Relaxed crystal structures

VCoAs (Pnma), relaxed in PBEsol:
{"group": "Pnma", "cell": {"a": 5.929, "b": 3.665, "c": 6.827}, "sites": [["V", "4c", 0.0286, 0.25, 0.1769], ["Co", "4c", 0.1421, 0.25, 0.5586], ["As", "4c", 0.2601, 0.25, 0.8758]]}

WCoSi (Pnma), relaxed in r2SCAN:
{"group": "Pnma", "cell": {"a": 6.037, "b": 3.574, "c": 6.876}, "sites": [["W", "4c", 0.0243, 0.25, 0.1681], ["Co", "4c", 0.1471, 0.25, 0.5623], ["Si", "4c", 0.2794, 0.25, 0.876]]}

MoCoSi (Pnma), relaxed in PBEsol:
{"group": "Pnma", "cell": {"a": 5.98, "b": 3.597, "c": 6.843}, "sites": [["Mo", "4c", 0.0257, 0.25, 0.1733], ["Co", "4c", 0.1453, 0.25, 0.5595], ["Si", "4c", 0.2735, 0.25, 0.877]]}
